Relaxed surfaces of SmSrNiO4 (I4mm)

Miller indices refer to the conventional cell with roughly a = 3.8 Å, c = 12.2 Å. A slab's termination, or an adsorbate's site, needn't be the most stable one. Unless it was free, the lattice is the bulk crystal's, which may come from another functional.

A (001) slab (8 Ni, 32 O, 8 Sm and 8 Sr atoms), relaxed in r2SCAN with the first 16 atoms held:
56
Lattice="3.7664 0 0 0 15.0817 0 0 0 25.6169" pbc="T T F"
Sr 1.883 1.881 11.415
Sr 1.883 5.653 11.419
Sr 1.883 9.422 11.415
Sr 1.883 13.193 11.419
O 0 0 11.801
O 0 3.764 11.764
O 0 7.54 11.801
O 0 11.305 11.764
O 1.883 1.912 13.823
O 1.883 5.619 13.816
O 1.883 9.453 13.823
O 1.883 13.16 13.816
Sm 0 3.773 14.096
Sm 0 7.53 14.111
Sm 0 11.314 14.096
Sm 0 15.071 14.111
O 0 7.516 7.544
O 0 15.057 7.544
O 0 3.782 7.552
O 0 11.323 7.552
Sm 1.883 1.88 8
Sm 1.883 5.656 7.988
Sm 1.883 9.421 8
Sm 1.883 13.197 7.988
O 0 1.879 9.48
O 1.883 3.774 9.489
O 0 5.653 9.5
O 1.883 7.531 9.494
O 0 9.42 9.48
O 1.883 11.314 9.489
O 0 13.194 9.5
O 1.883 15.071 9.494
Ni 0 3.771 9.65
Ni 0 11.312 9.65
Ni 0 7.532 9.654
Ni 0 15.073 9.654
O 1.883 0.006 15.642
O 1.883 7.547 15.642
O 0 1.888 15.651
O 1.883 3.755 15.685
O 0 5.645 15.661
O 0 9.429 15.651
O 1.883 11.296 15.685
O 0 13.186 15.661
Ni 1.883 1.884 15.795
Ni 1.883 5.646 15.806
Ni 1.883 9.425 15.795
Ni 1.883 13.187 15.806
Sr 0 3.767 17.529
Sr 0 7.533 17.523
Sr 0 11.307 17.529
Sr 0 15.074 17.523
O 1.883 1.874 17.699
O 1.883 5.656 17.715
O 1.883 9.415 17.699
O 1.883 13.197 17.715

A (101) slab (8 Ni, 32 O, 8 Sm and 8 Sr atoms), relaxed in r2SCAN with the first 22 atoms held:
56
Lattice="3.7664 0 0 0 12.7438 0 0 0 29.2933" pbc="T T F"
O 0 0.27 11.981
O 1.883 6.642 11.981
Sm 1.883 4.416 12.681
Sm 0 10.788 12.681
O 0 2.899 13.131
O 1.883 9.271 13.131
Sr 1.883 1.158 13.683
Sr 0 7.53 13.683
O 0 5.23 14.361
O 1.883 11.602 14.361
O 1.883 3.469 14.933
O 0 9.841 14.933
Ni 0 3.321 14.98
Ni 1.883 9.693 14.98
O 0 1.353 15.599
O 1.883 7.724 15.599
Sm 1.883 5.515 16.273
Sm 0 11.886 16.273
O 0 4.056 16.744
O 1.883 10.428 16.744
Sr 1.883 2.278 17.282
Sr 0 8.65 17.282
O 1.883 1.425 7.664
O 0 7.797 7.664
Ni 0 0.812 7.81
Ni 1.883 7.184 7.81
O 1.883 5.46 8.601
O 0 11.832 8.601
Sm 1.883 3.287 9.161
Sm 0 9.659 9.161
O 0 1.903 9.46
O 1.883 8.275 9.46
Sr 1.883 0.028 10.053
Sr 0 6.4 10.053
O 0 4.114 10.851
O 1.883 10.486 10.851
Ni 0 2.216 11.371
O 1.883 2.352 11.355
Ni 1.883 8.588 11.371
O 0 8.724 11.355
O 0 6.314 17.969
O 1.883 12.686 17.969
O 1.883 4.616 18.524
O 0 10.988 18.524
Ni 0 4.472 18.59
Ni 1.883 10.844 18.59
O 0 2.599 19.081
O 1.883 8.971 19.081
Sm 0 0.348 19.935
Sm 1.883 6.72 19.935
O 0 4.961 20.374
O 1.883 11.333 20.374
Sr 1.883 3.371 20.738
Sr 0 9.743 20.738
O 1.883 1.126 20.972
O 0 7.498 20.972

A (103) slab (4 Ni, 16 O, 4 Sm and 4 Sr atoms, net moment 2.5 μB), relaxed in r2SCAN with the first 11 atoms held:
28
Lattice="3.7664 0 0 -1.8832 8.3072 0 0 0 26.4848" pbc="T T F"
Sr 1.883 6.316 11.614
O 1.883 3.685 11.752
Ni 0 3.8 11.856
Sm 1.883 1.261 12.052
O 0 2.406 13.144
O 1.883 8.101 13.23
O 0 5.317 13.255
Sr 1.883 3.753 14.378
O 1.883 1.12 14.494
Ni 0 1.229 14.599
Sm 0 7.003 14.835
O 1.883 1.986 8.176
Sr 0 0.655 8.734
O 1.883 6.269 8.74
Ni 0 6.457 9.139
Sm 1.883 3.721 9.399
O 0 4.907 10.247
O 0 7.875 10.515
O 0 2.308 10.578
O 1.883 5.615 15.793
O 0 2.716 15.925
O 1.883 8.264 16.057
Sr 1.883 1.342 17.068
Ni 1.883 6.831 17.299
O 0 6.955 17.266
Sm 0 4.497 17.652
O 1.883 3.362 18.23
O 1.883 5.677 18.649

A (211) slab (16 Ni, 64 O, 16 Sm and 16 Sr atoms), relaxed in r2SCAN with the first 38 atoms held:
112
Lattice="8.518 0 0 -3.1583 12.1599 0 0 0 28.8108" pbc="T T F"
O 3.747 2.468 12.148
O -2.091 8.548 12.148
Sr 2.057 0.803 12.492
Sr 4.737 6.883 12.492
O 6.334 2.559 12.752
O 0.495 8.639 12.752
Sm 2.306 4.54 12.962
Sm 4.986 10.62 12.962
O 0.633 2.945 13.278
O 3.313 9.025 13.278
Ni 7.697 1.538 13.561
O 4.67 4.491 13.574
Ni 1.858 7.618 13.561
O -1.168 10.571 13.574
O 6.297 0.162 13.844
O 0.459 6.241 13.844
Sr 7.236 4.608 14.161
Sr 1.398 10.688 14.161
O 0.327 0.324 14.405
O 3.007 6.404 14.405
Sm 4.81 2.285 14.623
Sm -1.028 8.365 14.623
O 3.166 0.694 14.944
O 5.846 6.774 14.944
Ni 4.366 5.363 15.223
Ni -1.472 11.443 15.223
O 7.174 2.199 15.252
O 1.336 8.279 15.252
O 2.914 4.002 15.486
O 5.594 10.082 15.486
Sr 1.224 2.337 15.829
Sr 3.904 8.417 15.829
O 5.501 4.093 16.09
O -0.337 10.173 16.09
Sm 1.473 6.073 16.3
Sm 4.153 12.153 16.3
O -0.199 4.478 16.615
O 2.48 10.558 16.615
O -1.075 9.38 7.857
O 7.415 3.844 8.335
Sm 0.649 5.268 8.344
O 1.544 9.881 8.444
Sm 3.147 11.407 8.357
Ni 6.195 2.404 8.547
O 2.947 4.763 8.478
O 5.41 11.096 8.533
Ni 0.245 8.445 8.58
O 4.663 1.019 8.68
O -1.015 6.923 8.903
Sr -0.426 11.486 8.93
Sr 5.552 5.428 9.149
O 1.443 7.169 9.334
O 7.13 1.067 9.495
Sm 5.949 9.022 9.573
Sm 3.174 2.879 9.746
O 1.498 1.348 9.995
O 4.298 7.429 9.973
Ni 2.781 6.085 10.113
O 5.446 3.014 10.199
Ni 5.321 12.133 10.174
O -0.318 8.982 10.333
O 1.133 4.768 10.52
O 3.753 10.916 10.58
Sr -0.462 3.011 10.841
Sr 2.234 9.085 10.821
O -2.066 10.893 11.005
O 3.792 4.848 11.075
Sm -0.177 6.807 11.313
Sm 5.625 0.74 11.374
O 6.629 5.243 11.611
O 0.768 11.328 11.626
O 8.041 0.664 11.921
Ni 5.191 3.844 11.882
O 2.182 6.767 11.936
Ni -0.661 9.91 11.893
Ni 6.893 3.077 16.883
O 3.867 6.05 16.924
Ni 1.047 9.154 16.878
O -1.976 12.135 16.959
O 5.499 1.673 17.211
O -0.337 7.754 17.157
Sr 3.695 0.044 17.485
Sr 6.411 6.148 17.479
O -0.436 1.845 17.684
O 2.216 7.944 17.748
Sm 3.99 3.854 18.037
Sm -1.883 9.931 18.034
O 4.971 8.258 18.345
O 2.308 2.239 18.379
O 0.553 9.828 18.498
Ni 0.756 0.794 18.643
O 6.529 3.702 18.585
Ni 3.491 6.859 18.608
O 2.079 5.559 18.656
O 4.675 11.657 18.655
Sr 0.419 3.909 19.113
Sr 3.003 9.957 19.257
O 4.725 5.637 19.372
O -1.137 11.733 19.425
Sm 6.441 1.425 19.478
Sm 0.681 7.622 19.654
O 1.532 12.03 19.964
O -1.087 5.913 20.096
O 0.176 1.686 20.226
Ni 6.013 4.52 20.183
O 3.036 7.614 20.204
O -1.192 9.149 20.194
Ni 0.129 10.528 20.206
O 4.839 2.984 20.313
Sr 2.899 1.467 20.649
Sr 5.557 7.567 20.651
O 1.246 9.417 20.993

A (001) slab (16 Ni, 64 O, 16 Sm and 16 Sr atoms), relaxed in r2SCAN with the first 32 atoms held:
112
Lattice="7.5327 0 0 0 15.0817 0 0 0 25.6169" pbc="T T F"
Sr 1.883 1.881 11.415
Sr 5.65 1.881 11.415
Sr 1.883 5.653 11.419
Sr 5.65 5.653 11.419
Sr 1.883 9.422 11.415
Sr 5.65 9.422 11.415
Sr 1.883 13.193 11.419
Sr 5.65 13.193 11.419
O 0 0 11.801
O 3.766 0 11.801
O 0 3.764 11.764
O 3.766 3.764 11.764
O 0 7.54 11.801
O 3.766 7.54 11.801
O 0 11.305 11.764
O 3.766 11.305 11.764
O 1.883 1.912 13.823
O 5.65 1.912 13.823
O 1.883 5.619 13.816
O 5.65 5.619 13.816
O 1.883 9.453 13.823
O 5.65 9.453 13.823
O 1.883 13.16 13.816
O 5.65 13.16 13.816
Sm 0 3.773 14.096
Sm 3.766 3.773 14.096
Sm 0 7.53 14.111
Sm 3.766 7.53 14.111
Sm 0 11.314 14.096
Sm 3.766 11.314 14.096
Sm 0 15.071 14.111
Sm 3.766 15.071 14.111
O 0 0.271 7.479
O 0 3.532 7.523
O 3.766 7.274 7.542
O 0 7.81 7.48
O 0 11.071 7.522
O 3.766 14.815 7.542
O 3.766 4.022 7.559
O 3.766 11.563 7.558
Sm 1.73 1.875 7.981
Sm 5.803 1.875 7.981
Sm 2.015 5.652 7.978
Sm 5.518 5.652 7.978
Sm 1.73 9.416 7.981
Sm 5.803 9.416 7.981
Sm 2.015 13.193 7.978
Sm 5.518 13.193 7.978
O 3.766 1.878 9.35
O 0 5.662 9.343
O 3.766 9.419 9.349
O 0 13.203 9.342
O 1.87 3.777 9.493
O 5.663 3.777 9.493
O 1.868 7.524 9.492
O 5.664 7.524 9.492
O 1.87 11.317 9.493
O 5.662 11.317 9.493
O 1.868 15.064 9.491
O 5.665 15.064 9.491
O 0 1.871 9.615
O 3.766 5.653 9.63
O 0 9.413 9.615
O 3.766 13.193 9.63
Ni 3.766 0.005 9.664
Ni 0 3.786 9.654
Ni 3.766 3.757 9.659
Ni 0 7.518 9.662
Ni 3.766 7.546 9.664
Ni 0 11.327 9.653
Ni 3.766 11.298 9.658
Ni 0 15.059 9.662
O 1.885 0.001 15.642
O 5.648 0.001 15.642
O 1.885 7.541 15.642
O 5.648 7.541 15.642
O 0 1.888 15.654
O 3.766 1.889 15.652
O 1.884 3.76 15.686
O 5.649 3.76 15.686
O 0 5.644 15.66
O 3.766 5.643 15.659
O 0 9.429 15.654
O 3.766 9.43 15.652
O 1.884 11.301 15.686
O 5.649 11.301 15.686
O 0 13.185 15.66
O 3.766 13.184 15.659
Ni 1.883 1.885 15.796
Ni 5.649 1.885 15.796
Ni 1.883 5.646 15.804
Ni 5.649 5.646 15.804
Ni 1.883 9.426 15.796
Ni 5.649 9.426 15.796
Ni 1.883 13.187 15.804
Ni 5.649 13.187 15.804
Sr 0 3.765 17.529
Sr 3.766 3.765 17.529
Sr 0 7.536 17.522
Sr 3.766 7.536 17.522
Sr 0 11.306 17.529
Sr 3.766 11.306 17.529
Sr 0 15.077 17.522
Sr 3.766 15.077 17.522
O 1.884 1.875 17.702
O 5.649 1.875 17.702
O 1.883 5.656 17.71
O 5.649 5.656 17.71
O 1.884 9.416 17.702
O 5.649 9.416 17.702
O 1.883 13.197 17.71
O 5.649 13.197 17.71
